Relaxed structures: Ni(111) on CdF2(110) (fluorite structure)

The metal film is strained to fit the substrate, and the learned potential PET-MAD placed it. DFT then relaxed the substrate's upper half and the film's two nearest planes, with the rest of the film rigid.

The substrate's slab alone (20 Cd and 40 F atoms), relaxed in r2SCAN+rVV10:
60
Lattice="3.7932 5.3644 0 -11.3797 5.3644 0 0 0 26.7946" pbc="T T F"
F -1.898 1.272 5.5
F -5.69 4.088 5.5
F -1.897 4.088 5.5
F 1.896 4.088 5.5
F -9.484 6.636 5.5
F -5.691 6.636 5.5
F -1.898 6.636 5.5
F -5.69 9.453 5.5
Cd -7.587 5.362 5.67
Cd -3.794 5.362 5.67
Cd -0.001 5.362 5.67
Cd 3.793 5.362 5.67
Cd -1.897 2.681 7.365
Cd 1.896 2.681 7.365
Cd -5.69 8.045 7.365
Cd -1.897 8.045 7.365
F -0.001 1.361 7.457
F -7.587 4 7.457
F -3.793 4 7.457
F 0 4 7.457
F -7.587 6.725 7.457
F -3.794 6.725 7.457
F -0.001 6.725 7.457
F -7.587 9.365 7.457
Cd 0 0 9.329
F -1.897 1.341 9.329
F -5.69 4.023 9.329
F -1.897 4.023 9.329
F 1.897 4.023 9.329
Cd -7.586 5.364 9.329
Cd -3.793 5.364 9.329
Cd 0 5.364 9.329
F -9.483 6.705 9.329
F -5.69 6.705 9.329
F -1.897 6.705 9.329
F -5.69 9.388 9.329
F 0 1.361 11.2
F -7.587 4.001 11.2
F -3.794 4.001 11.2
F -0.001 4.001 11.2
F -7.587 6.726 11.2
F -3.793 6.726 11.2
F 0 6.726 11.2
F -7.587 9.365 11.2
Cd -1.897 2.681 11.293
Cd 1.896 2.681 11.293
Cd -5.69 8.046 11.293
Cd -1.897 8.046 11.293
Cd -7.587 5.363 12.985
Cd -3.794 5.363 12.985
Cd -0.001 5.363 12.985
Cd 3.793 5.363 12.985
F -1.897 1.273 13.156
F -5.691 4.09 13.156
F -1.898 4.09 13.156
F 1.896 4.09 13.156
F -9.483 6.637 13.156
F -5.69 6.637 13.156
F -1.897 6.637 13.156
F -5.691 9.454 13.156

The strained film alone (60 Ni atoms), relaxed in r2SCAN+rVV10:
60
Lattice="3.7932 5.3644 0 -11.3797 5.3644 0 0 0 26.7946" pbc="T T F"
Ni 0.266 0.434 15.526
Ni -2.01 1.506 15.526
Ni -4.286 2.579 15.526
Ni 0.013 2.937 15.526
Ni -6.562 3.652 15.526
Ni -2.263 4.01 15.526
Ni 2.036 4.367 15.526
Ni -8.838 4.725 15.526
Ni -4.539 5.083 15.526
Ni -0.24 5.44 15.526
Ni -6.815 6.156 15.526
Ni -2.516 6.513 15.526
Ni -9.091 7.229 15.526
Ni -4.792 7.586 15.526
Ni -7.068 8.659 15.526
Ni -0.566 1.617 17.482
Ni -2.842 2.69 17.482
Ni 1.457 3.047 17.482
Ni -5.118 3.763 17.482
Ni -0.819 4.12 17.482
Ni -7.394 4.835 17.482
Ni -3.095 5.193 17.482
Ni 1.204 5.551 17.482
Ni -9.67 5.908 17.482
Ni -5.37 6.266 17.482
Ni -1.072 6.624 17.482
Ni -7.646 7.339 17.482
Ni -3.348 7.696 17.482
Ni -5.623 8.769 17.482
Ni -7.899 9.842 17.482
Ni 0.879 1.729 19.446
Ni -1.397 2.802 19.446
Ni -3.673 3.875 19.446
Ni 0.626 4.233 19.446
Ni -5.949 4.948 19.446
Ni -1.65 5.306 19.446
Ni 2.649 5.663 19.446
Ni -8.225 6.021 19.446
Ni -3.926 6.379 19.446
Ni 0.373 6.736 19.446
Ni -6.202 7.452 19.446
Ni -1.903 7.809 19.446
Ni -8.478 8.524 19.446
Ni -4.179 8.882 19.446
Ni -6.455 9.955 19.446
Ni 0.289 0.418 21.447
Ni -1.987 1.491 21.447
Ni -4.263 2.564 21.447
Ni 0.036 2.922 21.447
Ni -6.539 3.637 21.447
Ni -2.24 3.994 21.447
Ni 2.059 4.352 21.447
Ni -8.815 4.71 21.447
Ni -4.516 5.067 21.447
Ni -0.217 5.425 21.447
Ni -6.792 6.14 21.447
Ni -2.493 6.498 21.447
Ni -9.068 7.213 21.447
Ni -4.769 7.571 21.447
Ni -7.045 8.644 21.447
